Relaxed structures from a DFT study of CH2NH adsorbed on Si-terminated NbSi2(10-12)

They can include metastable forms and reference structures, such as a clean host or a free molecule. Learned potentials proposed many of the starting structures, and made any amorphous part.

A slab (CH3NNb27Si60), relaxed in rev-vdW-DF2 with the first 45 atoms held:
92
Lattice="14.3393 0 0 -4.658 10.7008 0 0 0 22.5" pbc="T T F"
Si 10.837 1.617 6
Si 6.56 2.243 6.037
Si -0.275 5.184 6
Si 9.787 5.81 6.037
Si 2.952 8.751 6
Si -1.325 9.377 6.037
Si 13.782 0.504 6.487
Si 2.67 4.071 6.487
Si 5.897 7.638 6.487
Nb 8.364 0.541 6.881
Si 4.105 1.081 6.863
Nb 11.592 4.108 6.881
Si 7.332 4.648 6.863
Nb 0.479 7.674 6.881
Si 10.559 8.215 6.863
Nb 0.284 2.986 7.313
Nb 3.511 6.553 7.313
Nb 6.738 10.12 7.313
Nb 1.702 0.082 7.744
Nb 4.929 3.648 7.744
Nb 8.156 7.215 7.744
Si 9.119 3.031 7.763
Si -1.993 6.598 7.763
Si 1.234 10.165 7.763
Si 12.238 1.901 8.138
Si 1.126 5.468 8.138
Si 4.353 9.035 8.138
Si 6.803 2.023 8.588
Si 2.526 2.649 8.626
Si 10.03 5.59 8.588
Si 5.753 6.216 8.626
Si -1.082 9.157 8.588
Si 8.981 9.783 8.626
Si 9.748 0.911 9.076
Si -1.364 4.478 9.076
Si 1.863 8.045 9.076
Nb 4.331 0.947 9.47
Si 0.071 1.487 9.451
Nb 7.558 4.514 9.47
Si 3.298 5.054 9.451
Nb 10.785 8.081 9.47
Si 6.525 8.621 9.451
Nb 10.589 3.393 9.901
Nb -0.523 6.96 9.901
Nb 2.704 10.526 9.901
Nb 12.012 0.495 10.311
Si 5.086 3.425 10.319
Nb 0.898 4.053 10.297
Si 8.306 6.994 10.318
Nb 4.119 7.629 10.31
Si -2.786 10.565 10.317
Si 8.222 2.306 10.709
Si 11.449 5.866 10.699
Si 0.34 9.438 10.707
Si 12.832 3.064 11.175
Si 5.951 5.999 11.236
Si 1.73 6.628 11.177
Si 4.947 10.212 11.182
Si 2.727 2.43 11.253
Si 9.171 9.557 11.262
Si 5.712 1.333 11.713
Si 8.931 4.906 11.702
Si -2.188 8.438 11.758
Nb 0.297 1.397 12.03
Nb 3.541 4.943 12.038
Nb 6.751 8.524 12.032
Si 10.449 1.898 12.228
Si -0.627 5.468 12.218
Si 2.589 9.034 12.212
Nb 3.371 0.199 12.403
Nb 6.585 3.778 12.397
Nb 9.792 7.329 12.421
Nb 11.196 4.464 12.842
Nb 0.112 8.022 12.848
Si 12.248 0.242 12.944
Nb 7.968 0.896 12.867
Si 1.145 3.799 12.932
Si 4.394 7.354 12.95
Si 4.193 2.636 13.209
Si 7.378 6.211 13.21
Si -3.636 9.886 13.172
Si 12.819 2.631 13.58
Si 8.933 3.315 13.609
Si 1.71 6.162 13.573
Si 4.891 9.718 13.576
Si 1.044 10.414 13.595
Si -2.218 6.861 13.659
N 10.169 8.6 14.347
H 9.358 8.832 14.931
C -3.061 7.923 15.089
H -2.412 8.638 15.62
H 10.845 7.218 15.815

A slab (CH3NNb27Si60), relaxed in rev-vdW-DF2 with the first 45 atoms held:
92
Lattice="14.3393 0 0 -4.658 10.7008 0 0 0 22.5" pbc="T T F"
Si 10.837 1.617 6
Si 6.56 2.243 6.037
Si -0.275 5.184 6
Si 9.787 5.81 6.037
Si 2.952 8.751 6
Si -1.325 9.377 6.037
Si 13.782 0.504 6.487
Si 2.67 4.071 6.487
Si 5.897 7.638 6.487
Nb 8.364 0.541 6.881
Si 4.105 1.081 6.863
Nb 11.592 4.108 6.881
Si 7.332 4.648 6.863
Nb 0.479 7.674 6.881
Si 10.559 8.215 6.863
Nb 0.284 2.986 7.313
Nb 3.511 6.553 7.313
Nb 6.738 10.12 7.313
Nb 1.702 0.082 7.744
Nb 4.929 3.648 7.744
Nb 8.156 7.215 7.744
Si 9.119 3.031 7.763
Si -1.993 6.598 7.763
Si 1.234 10.165 7.763
Si 12.238 1.901 8.138
Si 1.126 5.468 8.138
Si 4.353 9.035 8.138
Si 6.803 2.023 8.588
Si 2.526 2.649 8.626
Si 10.03 5.59 8.588
Si 5.753 6.216 8.626
Si -1.082 9.157 8.588
Si 8.981 9.783 8.626
Si 9.748 0.911 9.076
Si -1.364 4.478 9.076
Si 1.863 8.045 9.076
Nb 4.331 0.947 9.47
Si 0.071 1.487 9.451
Nb 7.558 4.514 9.47
Si 3.298 5.054 9.451
Nb 10.785 8.081 9.47
Si 6.525 8.621 9.451
Nb 10.589 3.393 9.901
Nb -0.523 6.96 9.901
Nb 2.704 10.526 9.901
Nb 12.015 0.486 10.337
Si 5.086 3.425 10.317
Nb 0.897 4.057 10.305
Si 8.298 6.985 10.299
Nb 4.114 7.627 10.302
Si -2.784 10.57 10.356
Si 8.225 2.299 10.709
Si 11.468 5.858 10.697
Si 0.343 9.424 10.697
Si 9.285 9.582 11.145
Si 2.766 2.465 11.235
Si 12.847 3.044 11.179
Si 5.947 6.003 11.248
Si 1.712 6.622 11.165
Si 4.961 10.178 11.168
Si 5.701 1.311 11.702
Si 8.93 4.857 11.704
Si -2.205 8.468 11.715
Nb 3.538 4.966 12.042
Nb 0.353 1.372 12.09
Nb 6.814 8.512 12.086
Si 10.437 1.923 12.202
Si -0.682 5.507 12.226
Si 2.571 9.043 12.218
Nb 6.577 3.763 12.395
Nb 9.771 7.269 12.354
Nb 3.339 0.244 12.469
Nb 7.964 0.886 12.865
Si 1.105 3.906 12.921
Nb 11.196 4.45 12.853
Si 4.408 7.413 12.931
Nb 0.057 8.055 12.869
Si 12.287 0.292 12.975
Si 4.273 2.667 13.212
Si 7.414 6.138 13.2
Si 9.437 9.473 13.541
Si 12.87 2.676 13.607
Si 8.912 3.291 13.614
Si 1.79 6.301 13.576
Si -2.24 6.887 13.609
Si 5.041 9.856 13.579
Si 1.027 10.447 13.619
N 1.63 0.673 13.824
H 1.9 1.488 14.383
C -3.696 10.396 14.714
H -2.988 9.695 15.191
H 0.395 0.22 15.504

A slab (CH3NNb27Si60), relaxed in rev-vdW-DF2 with the first 45 atoms held:
92
Lattice="14.3393 0 0 -4.658 10.7008 0 0 0 22.5" pbc="T T F"
Si 10.837 1.617 6
Si 6.56 2.243 6.037
Si -0.275 5.184 6
Si 9.787 5.81 6.037
Si 2.952 8.751 6
Si -1.325 9.377 6.037
Si 13.782 0.504 6.487
Si 2.67 4.071 6.487
Si 5.897 7.638 6.487
Nb 8.364 0.541 6.881
Si 4.105 1.081 6.863
Nb 11.592 4.108 6.881
Si 7.332 4.648 6.863
Nb 0.479 7.674 6.881
Si 10.559 8.215 6.863
Nb 0.284 2.986 7.313
Nb 3.511 6.553 7.313
Nb 6.738 10.12 7.313
Nb 1.702 0.082 7.744
Nb 4.929 3.648 7.744
Nb 8.156 7.215 7.744
Si 9.119 3.031 7.763
Si -1.993 6.598 7.763
Si 1.234 10.165 7.763
Si 12.238 1.901 8.138
Si 1.126 5.468 8.138
Si 4.353 9.035 8.138
Si 6.803 2.023 8.588
Si 2.526 2.649 8.626
Si 10.03 5.59 8.588
Si 5.753 6.216 8.626
Si -1.082 9.157 8.588
Si 8.981 9.783 8.626
Si 9.748 0.911 9.076
Si -1.364 4.478 9.076
Si 1.863 8.045 9.076
Nb 4.331 0.947 9.47
Si 0.071 1.487 9.451
Nb 7.558 4.514 9.47
Si 3.298 5.054 9.451
Nb 10.785 8.081 9.47
Si 6.525 8.621 9.451
Nb 10.589 3.393 9.901
Nb -0.523 6.96 9.901
Nb 2.704 10.526 9.901
Nb 12 0.493 10.304
Si 5.085 3.432 10.321
Nb 0.892 4.058 10.313
Si 8.296 6.988 10.304
Nb 4.115 7.626 10.309
Si -2.805 10.578 10.312
Si 8.221 2.305 10.711
Si 11.456 5.851 10.706
Si 0.341 9.433 10.712
Si 2.728 2.445 11.25
Si 12.845 3.041 11.182
Si 1.714 6.631 11.177
Si 4.951 10.191 11.17
Si 5.946 5.997 11.263
Si 9.175 9.585 11.269
Si -2.156 8.464 11.64
Si 5.726 1.338 11.687
Si 8.934 4.889 11.714
Nb 0.335 1.357 12.045
Nb 3.524 4.958 12.042
Nb 6.773 8.511 12.033
Si 10.459 1.889 12.221
Si -0.664 5.49 12.234
Si 2.544 9.034 12.189
Nb 3.374 0.227 12.365
Nb 6.585 3.769 12.407
Nb 9.777 7.35 12.362
Si 12.257 0.21 12.95
Nb 7.965 0.875 12.856
Nb 11.195 4.413 12.851
Si 4.362 7.378 12.942
Nb 0.051 8.053 12.907
Si 1.155 3.782 12.956
Si 4.225 2.644 13.189
Si 7.439 6.202 13.204
Si -3.476 9.71 13.308
Si 12.815 2.57 13.579
Si 8.921 3.289 13.608
Si 1.701 6.202 13.57
Si -2.36 6.796 13.556
Si 4.954 9.746 13.571
Si 1.037 10.487 13.605
N -1.534 8.008 14.638
C -2.358 9.232 14.901
H -1.688 10.067 15.172
H -1.133 7.638 15.506
H -3.043 9.06 15.751

A slab (CH3NNb27Si60), relaxed in rev-vdW-DF2 with the first 45 atoms held:
92
Lattice="14.3393 0 0 -4.658 10.7008 0 0 0 22.5" pbc="T T F"
Si 10.837 1.617 6
Si 6.56 2.243 6.037
Si -0.275 5.184 6
Si 9.787 5.81 6.037
Si 2.952 8.751 6
Si -1.325 9.377 6.037
Si 13.782 0.504 6.487
Si 2.67 4.071 6.487
Si 5.897 7.638 6.487
Nb 8.364 0.541 6.881
Si 4.105 1.081 6.863
Nb 11.592 4.108 6.881
Si 7.332 4.648 6.863
Nb 0.479 7.674 6.881
Si 10.559 8.215 6.863
Nb 0.284 2.986 7.313
Nb 3.511 6.553 7.313
Nb 6.738 10.12 7.313
Nb 1.702 0.082 7.744
Nb 4.929 3.648 7.744
Nb 8.156 7.215 7.744
Si 9.119 3.031 7.763
Si -1.993 6.598 7.763
Si 1.234 10.165 7.763
Si 12.238 1.901 8.138
Si 1.126 5.468 8.138
Si 4.353 9.035 8.138
Si 6.803 2.023 8.588
Si 2.526 2.649 8.626
Si 10.03 5.59 8.588
Si 5.753 6.216 8.626
Si -1.082 9.157 8.588
Si 8.981 9.783 8.626
Si 9.748 0.911 9.076
Si -1.364 4.478 9.076
Si 1.863 8.045 9.076
Nb 4.331 0.947 9.47
Si 0.071 1.487 9.451
Nb 7.558 4.514 9.47
Si 3.298 5.054 9.451
Nb 10.785 8.081 9.47
Si 6.525 8.621 9.451
Nb 10.589 3.393 9.901
Nb -0.523 6.96 9.901
Nb 2.704 10.526 9.901
Nb 12.004 0.482 10.334
Si 5.085 3.428 10.315
Nb 0.894 4.061 10.305
Si 8.298 6.992 10.332
Nb 4.115 7.631 10.317
Si -2.773 10.566 10.314
Si 8.219 2.304 10.708
Si 11.453 5.867 10.708
Si 0.324 9.442 10.713
Si 2.751 2.432 11.237
Si 12.818 3.067 11.182
Si 5.968 6.009 11.225
Si 1.725 6.636 11.177
Si 9.211 9.55 11.158
Si 4.962 10.228 11.212
Si 5.691 1.335 11.715
Si 8.94 4.899 11.692
Si -2.212 8.458 11.758
Nb 0.331 1.429 11.998
Nb 3.529 4.945 12.044
Nb 6.795 8.528 12.078
Si -0.65 5.486 12.193
Si 2.564 9.035 12.186
Si 10.434 1.875 12.256
Nb 3.349 0.199 12.425
Nb 6.577 3.777 12.391
Nb 9.78 7.346 12.419
Si 12.451 0.501 12.945
Nb 7.945 0.889 12.863
Si 1.145 3.852 12.935
Nb 11.193 4.466 12.875
Nb 0.064 8.024 12.87
Si 4.436 7.282 12.966
Si 4.176 2.635 13.223
Si 7.381 6.162 13.228
Si -3.763 9.896 13.162
Si -1.25 2.897 13.612
Si 8.911 3.31 13.604
Si 1.718 6.216 13.578
Si -2.186 6.832 13.608
Si 4.713 9.587 13.572
Si 1.021 10.419 13.588
N 7.846 9.634 13.933
C 9.191 9.132 14.348
H 9.125 8 14.441
H 7.205 9.668 14.735
H 9.44 9.431 15.382

A slab (CH3NNb27Si60), relaxed in rev-vdW-DF2 with the first 45 atoms held:
92
Lattice="14.3393 0 0 -4.658 10.7008 0 0 0 22.5" pbc="T T F"
Si 10.837 1.617 6
Si 6.56 2.243 6.037
Si -0.275 5.184 6
Si 9.787 5.81 6.037
Si 2.952 8.751 6
Si -1.325 9.377 6.037
Si 13.782 0.504 6.487
Si 2.67 4.071 6.487
Si 5.897 7.638 6.487
Nb 8.364 0.541 6.881
Si 4.105 1.081 6.863
Nb 11.592 4.108 6.881
Si 7.332 4.648 6.863
Nb 0.479 7.674 6.881
Si 10.559 8.215 6.863
Nb 0.284 2.986 7.313
Nb 3.511 6.553 7.313
Nb 6.738 10.12 7.313
Nb 1.702 0.082 7.744
Nb 4.929 3.648 7.744
Nb 8.156 7.215 7.744
Si 9.119 3.031 7.763
Si -1.993 6.598 7.763
Si 1.234 10.165 7.763
Si 12.238 1.901 8.138
Si 1.126 5.468 8.138
Si 4.353 9.035 8.138
Si 6.803 2.023 8.588
Si 2.526 2.649 8.626
Si 10.03 5.59 8.588
Si 5.753 6.216 8.626
Si -1.082 9.157 8.588
Si 8.981 9.783 8.626
Si 9.748 0.911 9.076
Si -1.364 4.478 9.076
Si 1.863 8.045 9.076
Nb 4.331 0.947 9.47
Si 0.071 1.487 9.451
Nb 7.558 4.514 9.47
Si 3.298 5.054 9.451
Nb 10.785 8.081 9.47
Si 6.525 8.621 9.451
Nb 10.589 3.393 9.901
Nb -0.523 6.96 9.901
Nb 2.704 10.526 9.901
Si 5.094 3.427 10.317
Nb 0.901 4.068 10.299
Si 8.295 7.009 10.34
Nb 4.116 7.629 10.308
Si -2.803 10.553 10.316
Nb 12.004 0.486 10.375
Si 8.2 2.301 10.705
Si 11.451 5.864 10.715
Si 0.329 9.433 10.703
Si 12.849 3.071 11.144
Si 2.754 2.436 11.219
Si 1.718 6.619 11.151
Si 4.948 10.205 11.249
Si 5.954 6 11.259
Si 9.148 9.566 11.309
Si 5.702 1.323 11.714
Si 8.928 4.892 11.707
Si -2.193 8.462 11.716
Nb 0.365 1.428 12.008
Nb 3.525 4.95 12.038
Nb 6.708 8.472 12.046
Si 2.493 9.024 12.131
Si 10.377 1.925 12.154
Si -0.649 5.517 12.191
Nb 3.355 0.204 12.397
Nb 6.583 3.76 12.409
Nb 9.82 7.325 12.424
Nb 7.951 0.878 12.863
Si 1.192 3.94 12.919
Nb 11.195 4.458 12.873
Si 4.306 7.397 12.949
Nb 0.065 8.029 12.86
Si 12.41 0.826 13.013
Si 4.186 2.64 13.197
Si 7.426 6.163 13.226
Si -3.666 9.796 13.205
Si -1.065 3.124 13.576
Si 8.916 3.303 13.632
Si 1.878 6.392 13.573
Si -2.203 6.862 13.619
Si 1.026 10.424 13.614
Si 4.757 9.623 13.714
N 6.487 9.388 14.222
C 7.295 10.563 14.595
H 6.607 8.611 14.882
H 8.24 10.232 15.057
H 11.426 0.52 15.312
